Relaxed structures from a DFT study of N2H4 adsorbed on 4H-SiC(0001), with one H on each top Si atom

They can include metastable forms and reference structures, such as a clean host or a free molecule. Learned potentials proposed many of the starting structures, and made any amorphous part.

A slab (C48H28N2Si48), relaxed in r2SCAN+rVV10 with the first 36 atoms held:
126
Lattice="10.6518 0 0 -5.3259 9.2248 0 0 0 28" pbc="T T F"
H 0 0 5
H 5.326 0 5
H 2.663 1.537 5
H 7.989 1.537 5
H 0 3.075 5
H 5.326 3.075 5
H -2.663 4.612 5
H 2.663 4.612 5
H 0 6.15 5
H 5.326 6.15 5
H -2.663 7.687 5
H 2.663 7.687 5
C 0 0 6.098
C 5.326 0 6.098
C 2.663 1.537 6.098
C 7.989 1.537 6.098
C 0 3.075 6.098
C 5.326 3.075 6.098
C -2.663 4.612 6.098
C 2.663 4.612 6.098
C 0 6.15 6.098
C 5.326 6.15 6.098
C -2.663 7.687 6.098
C 2.663 7.687 6.098
Si 3.551 0 6.729
Si 8.877 0 6.729
Si 0.888 1.537 6.729
Si 6.213 1.537 6.729
Si -1.775 3.075 6.729
Si 3.551 3.075 6.729
Si 0.888 4.612 6.729
Si 6.213 4.612 6.729
Si -1.775 6.15 6.729
Si 3.551 6.15 6.729
Si -4.438 7.687 6.729
Si 0.888 7.687 6.729
C 3.551 0 8.617
C 8.877 0 8.617
C 0.888 1.537 8.617
C 6.214 1.537 8.617
C -1.775 3.075 8.617
C 3.551 3.075 8.617
C 0.888 4.612 8.617
C 6.214 4.612 8.617
C -1.775 6.15 8.617
C 3.551 6.15 8.617
C -4.438 7.687 8.617
C 0.888 7.687 8.617
Si 0 0 9.246
Si 5.326 0 9.246
Si 2.663 1.537 9.246
Si 7.989 1.538 9.246
Si 0 3.075 9.246
Si 5.326 3.075 9.246
Si -2.663 4.612 9.246
Si 2.663 4.612 9.246
Si 0 6.149 9.246
Si 5.326 6.15 9.246
Si -2.663 7.687 9.246
Si 2.663 7.687 9.246
C 0 0 11.13
C 5.326 0 11.129
C 2.663 1.537 11.129
C 7.989 1.538 11.129
C 0 3.075 11.129
C 5.326 3.075 11.129
C -2.663 4.612 11.129
C 2.663 4.612 11.129
C 0 6.149 11.129
C 5.326 6.15 11.129
C -2.663 7.687 11.129
C 2.663 7.687 11.129
Si 1.775 0 11.764
Si 7.102 0 11.764
Si -0.887 1.537 11.765
Si 4.438 1.537 11.763
Si 1.775 3.075 11.764
Si 7.102 3.075 11.764
Si -0.887 4.612 11.764
Si 4.438 4.613 11.763
Si 1.775 6.15 11.764
Si -3.55 6.15 11.763
Si -0.888 7.687 11.763
Si 4.438 7.687 11.764
C 1.776 0 13.656
C 7.101 0 13.655
C -0.887 1.537 13.655
C 4.439 1.537 13.656
C 1.775 3.075 13.657
C 7.102 3.075 13.658
C -0.887 4.612 13.656
C 4.438 4.613 13.655
C 1.776 6.15 13.657
C -3.551 6.15 13.654
C -0.888 7.686 13.655
C 4.438 7.687 13.657
Si 0 0.001 14.275
Si 2.663 1.538 14.273
Si 7.991 1.536 14.276
Si 0 3.074 14.277
Si 5.326 3.075 14.266
Si -2.662 4.614 14.272
Si 2.663 4.612 14.273
Si 0 6.149 14.274
Si 5.327 6.15 14.272
Si -2.663 7.687 14.273
Si 2.663 7.688 14.273
Si 0 9.223 14.268
H 0 0 15.765
H 2.668 1.538 15.764
H 7.995 1.539 15.764
H 0 3.074 15.766
H 5.317 3.078 15.759
H -2.662 4.621 15.762
H 2.666 4.612 15.764
H 5.329 6.145 15.763
H -0.001 6.152 15.764
H -2.662 7.686 15.763
H 2.66 7.691 15.764
H -0.005 9.219 15.759
H 6.76 3.411 17.43
H 6.686 0.909 17.567
H 5.352 1.765 17.958
N 7.125 2.763 18.123
N 6.316 1.585 18.225
H 7.089 3.227 19.022

A slab (C48H28N2Si48), relaxed in r2SCAN+rVV10 with the first 36 atoms held:
126
Lattice="10.6518 0 0 -5.3259 9.2248 0 0 0 28" pbc="T T F"
H 0 0 5
H 5.326 0 5
H 2.663 1.537 5
H 7.989 1.537 5
H 0 3.075 5
H 5.326 3.075 5
H -2.663 4.612 5
H 2.663 4.612 5
H 0 6.15 5
H 5.326 6.15 5
H -2.663 7.687 5
H 2.663 7.687 5
C 0 0 6.098
C 5.326 0 6.098
C 2.663 1.537 6.098
C 7.989 1.537 6.098
C 0 3.075 6.098
C 5.326 3.075 6.098
C -2.663 4.612 6.098
C 2.663 4.612 6.098
C 0 6.15 6.098
C 5.326 6.15 6.098
C -2.663 7.687 6.098
C 2.663 7.687 6.098
Si 3.551 0 6.729
Si 8.877 0 6.729
Si 0.888 1.537 6.729
Si 6.213 1.537 6.729
Si -1.775 3.075 6.729
Si 3.551 3.075 6.729
Si 0.888 4.612 6.729
Si 6.213 4.612 6.729
Si -1.775 6.15 6.729
Si 3.551 6.15 6.729
Si -4.438 7.687 6.729
Si 0.888 7.687 6.729
C 3.551 0 8.617
C 8.877 0 8.617
C 0.888 1.537 8.617
C 6.214 1.537 8.617
C -1.775 3.075 8.617
C 3.551 3.075 8.617
C 0.888 4.612 8.617
C 6.214 4.612 8.617
C -1.775 6.15 8.617
C 3.551 6.15 8.617
C -4.438 7.687 8.617
C 0.888 7.687 8.617
Si 0 0 9.246
Si 5.326 0 9.246
Si 2.663 1.538 9.246
Si 7.989 1.538 9.246
Si 0 3.075 9.246
Si 5.326 3.075 9.246
Si -2.663 4.612 9.246
Si 2.663 4.612 9.246
Si 0 6.15 9.246
Si 5.326 6.15 9.246
Si -2.663 7.687 9.246
Si 2.663 7.687 9.246
C 0 0 11.129
C 5.326 0 11.129
C 2.663 1.538 11.13
C 7.989 1.538 11.129
C 0 3.075 11.13
C 5.327 3.075 11.129
C -2.663 4.612 11.13
C 2.663 4.612 11.13
C 0 6.15 11.129
C 5.326 6.15 11.129
C -2.663 7.687 11.129
C 2.663 7.687 11.129
Si 1.776 0 11.762
Si 7.102 0 11.764
Si -0.887 1.538 11.763
Si 4.439 1.537 11.762
Si 1.775 3.075 11.765
Si 7.102 3.075 11.764
Si -0.887 4.613 11.765
Si 4.439 4.612 11.763
Si -3.55 6.15 11.764
Si 1.775 6.15 11.765
Si -0.887 7.687 11.764
Si 4.438 7.687 11.763
C 1.775 0 13.655
C 7.101 0 13.656
C -0.887 1.537 13.655
C 4.439 1.538 13.654
C 1.776 3.076 13.659
C 7.102 3.075 13.657
C -0.888 4.613 13.656
C 4.439 4.613 13.654
C -3.55 6.15 13.656
C 1.775 6.15 13.656
C -0.887 7.687 13.657
C 4.438 7.687 13.655
Si -0.001 0 14.267
Si 5.326 0 14.272
Si 2.664 1.538 14.267
Si 7.99 1.537 14.273
Si -0.001 3.076 14.277
Si 5.326 3.076 14.271
Si -2.662 4.613 14.275
Si 2.665 4.614 14.275
Si 0 6.149 14.277
Si 5.326 6.149 14.272
Si -2.662 7.687 14.272
Si 2.663 7.687 14.273
H 5.324 0.003 15.763
H 2.671 1.526 15.759
H 7.993 1.536 15.764
H -0.005 3.08 15.765
H 5.32 3.074 15.762
H -2.663 4.613 15.764
H 2.672 4.62 15.764
H 0 6.15 15.766
H 5.325 6.149 15.763
H -2.665 7.691 15.763
H 2.665 7.688 15.764
H 5.324 9.22 15.759
H 0.354 1.626 17.44
H 2.51 2.896 17.563
N 1.637 3.002 18.072
H 1.616 0.969 18.239
N 0.964 1.748 18.239
H 1.863 3.345 18.997

A slab (C48H28N2Si48), relaxed in r2SCAN+rVV10 with the first 36 atoms held:
126
Lattice="10.6518 0 0 -5.3259 9.2248 0 0 0 28" pbc="T T F"
H 0 0 5
H 5.326 0 5
H 2.663 1.537 5
H 7.989 1.537 5
H 0 3.075 5
H 5.326 3.075 5
H -2.663 4.612 5
H 2.663 4.612 5
H 0 6.15 5
H 5.326 6.15 5
H -2.663 7.687 5
H 2.663 7.687 5
C 0 0 6.098
C 5.326 0 6.098
C 2.663 1.537 6.098
C 7.989 1.537 6.098
C 0 3.075 6.098
C 5.326 3.075 6.098
C -2.663 4.612 6.098
C 2.663 4.612 6.098
C 0 6.15 6.098
C 5.326 6.15 6.098
C -2.663 7.687 6.098
C 2.663 7.687 6.098
Si 3.551 0 6.729
Si 8.877 0 6.729
Si 0.888 1.537 6.729
Si 6.213 1.537 6.729
Si -1.775 3.075 6.729
Si 3.551 3.075 6.729
Si 0.888 4.612 6.729
Si 6.213 4.612 6.729
Si -1.775 6.15 6.729
Si 3.551 6.15 6.729
Si -4.438 7.687 6.729
Si 0.888 7.687 6.729
C 3.551 0 8.617
C 8.877 0 8.617
C 0.888 1.538 8.617
C 6.214 1.537 8.617
C -1.775 3.075 8.617
C 3.551 3.075 8.617
C 0.888 4.612 8.617
C 6.214 4.612 8.617
C -1.775 6.15 8.617
C 3.551 6.15 8.617
C -4.438 7.687 8.617
C 0.888 7.687 8.617
Si 0 0 9.246
Si 5.326 0 9.246
Si 2.663 1.538 9.246
Si 7.989 1.538 9.246
Si 0 3.075 9.246
Si 5.326 3.075 9.246
Si -2.663 4.612 9.246
Si 2.663 4.612 9.246
Si 0 6.15 9.246
Si 5.326 6.15 9.246
Si -2.663 7.687 9.246
Si 2.663 7.687 9.246
C 0 0 11.129
C 5.326 0 11.129
C 2.663 1.538 11.129
C 7.989 1.538 11.13
C 0 3.075 11.13
C 5.326 3.075 11.129
C -2.663 4.613 11.13
C 2.663 4.612 11.129
C 0 6.15 11.129
C 5.326 6.15 11.129
C -2.663 7.687 11.129
C 2.663 7.688 11.129
Si 1.775 0.001 11.763
Si 7.101 0 11.764
Si -0.887 1.538 11.765
Si 4.439 1.538 11.765
Si 1.775 3.075 11.765
Si 7.102 3.075 11.765
Si -0.887 4.612 11.764
Si 4.438 4.612 11.763
Si -3.551 6.15 11.764
Si 1.776 6.15 11.764
Si -0.887 7.687 11.762
Si 4.438 7.688 11.763
C 1.775 0.001 13.655
C 7.101 0 13.657
C -0.887 1.537 13.658
C 4.439 1.538 13.657
C 1.775 3.075 13.657
C 7.102 3.075 13.656
C -0.887 4.612 13.656
C 4.438 4.612 13.655
C -3.551 6.15 13.658
C 1.776 6.15 13.656
C -0.887 7.687 13.654
C 4.438 7.688 13.654
Si 0 0 14.273
Si 5.326 0 14.273
Si 2.663 1.538 14.274
Si 7.989 1.538 14.276
Si 0 3.075 14.277
Si 5.327 3.076 14.273
Si -2.662 4.612 14.276
Si 2.663 4.612 14.274
Si 0.001 6.149 14.27
Si 5.323 6.15 14.269
Si -2.663 7.688 14.265
Si 2.663 7.688 14.274
H 2.662 1.534 15.764
H 7.987 1.538 15.765
H 0 3.077 15.766
H 5.328 3.08 15.764
H -2.658 4.612 15.766
H 2.665 4.613 15.764
H 0.002 6.152 15.761
H 5.314 6.152 15.76
H -2.658 7.698 15.757
H 2.665 7.687 15.764
H -5.322 9.219 15.764
H -0.003 9.219 15.764
H -1.677 6.501 17.36
H -3.819 7.045 17.642
H 6.738 5.415 17.687
N -2.106 6.072 18.177
N -3.53 6.222 18.164
H -1.762 6.566 18.99

A slab (C48H28N2Si48), relaxed in r2SCAN+rVV10 with the first 36 atoms held:
126
Lattice="10.6518 0 0 -5.3259 9.2248 0 0 0 28" pbc="T T F"
H 0 0 5
H 5.326 0 5
H 2.663 1.537 5
H 7.989 1.537 5
H 0 3.075 5
H 5.326 3.075 5
H -2.663 4.612 5
H 2.663 4.612 5
H 0 6.15 5
H 5.326 6.15 5
H -2.663 7.687 5
H 2.663 7.687 5
C 0 0 6.098
C 5.326 0 6.098
C 2.663 1.537 6.098
C 7.989 1.537 6.098
C 0 3.075 6.098
C 5.326 3.075 6.098
C -2.663 4.612 6.098
C 2.663 4.612 6.098
C 0 6.15 6.098
C 5.326 6.15 6.098
C -2.663 7.687 6.098
C 2.663 7.687 6.098
Si 3.551 0 6.729
Si 8.877 0 6.729
Si 0.888 1.537 6.729
Si 6.213 1.537 6.729
Si -1.775 3.075 6.729
Si 3.551 3.075 6.729
Si 0.888 4.612 6.729
Si 6.213 4.612 6.729
Si -1.775 6.15 6.729
Si 3.551 6.15 6.729
Si -4.438 7.687 6.729
Si 0.888 7.687 6.729
C 3.551 0 8.617
C 8.877 0 8.617
C 0.888 1.537 8.617
C 6.214 1.537 8.617
C -1.775 3.075 8.617
C 3.551 3.075 8.617
C 0.888 4.612 8.617
C 6.214 4.612 8.617
C -1.775 6.15 8.617
C 3.551 6.15 8.617
C -4.438 7.687 8.617
C 0.888 7.687 8.617
Si 0 0 9.246
Si 5.326 0 9.246
Si 2.663 1.537 9.246
Si 7.989 1.537 9.246
Si 0 3.075 9.246
Si 5.326 3.075 9.246
Si -2.663 4.612 9.246
Si 2.663 4.612 9.246
Si 0 6.15 9.246
Si 5.326 6.15 9.246
Si -2.663 7.687 9.246
Si 2.663 7.687 9.246
C 0 0 11.129
C 5.326 0 11.13
C 2.663 1.538 11.129
C 7.989 1.537 11.129
C 0 3.075 11.129
C 5.326 3.075 11.129
C -2.663 4.612 11.13
C 2.664 4.612 11.129
C 0 6.15 11.129
C 5.326 6.15 11.13
C -2.663 7.687 11.129
C 2.663 7.688 11.129
Si 1.775 0 11.763
Si 7.102 0 11.764
Si -0.888 1.537 11.763
Si 4.439 1.538 11.764
Si 1.776 3.075 11.763
Si 7.101 3.075 11.764
Si -0.888 4.612 11.764
Si 4.439 4.612 11.765
Si -3.551 6.15 11.765
Si 1.776 6.15 11.762
Si -0.888 7.687 11.763
Si 4.439 7.687 11.765
C 1.775 0.001 13.654
C 7.101 0 13.657
C -0.888 1.537 13.655
C 4.439 1.537 13.657
C 1.776 3.075 13.655
C 7.101 3.075 13.655
C -0.887 4.612 13.657
C 4.439 4.612 13.657
C -3.55 6.15 13.657
C 1.776 6.15 13.654
C -0.888 7.687 13.655
C 4.439 7.687 13.657
Si 0.001 0 14.273
Si 5.326 -0.001 14.272
Si 2.663 1.537 14.272
Si 7.989 1.539 14.273
Si 0.001 3.074 14.268
Si 5.327 3.075 14.274
Si 2.663 4.612 14.272
Si 7.987 4.612 14.277
Si 0.001 6.15 14.267
Si 5.327 6.15 14.278
Si -2.664 7.688 14.275
Si 2.664 7.687 14.272
H 0.001 0.002 15.763
H 2.662 1.537 15.763
H 7.991 1.541 15.764
H 0.005 3.069 15.76
H 5.327 3.074 15.764
H 2.658 4.613 15.763
H 7.983 4.611 15.765
H 0.013 6.15 15.758
H 5.326 6.15 15.767
H -2.665 7.695 15.763
H 2.661 7.685 15.763
H -0.002 9.22 15.763
H -1.218 4.207 17.442
H -1.232 6.709 17.562
N -1.752 6.007 18.083
N -1.003 4.797 18.237
H -0.001 4.968 18.22
H -1.917 6.378 19.01
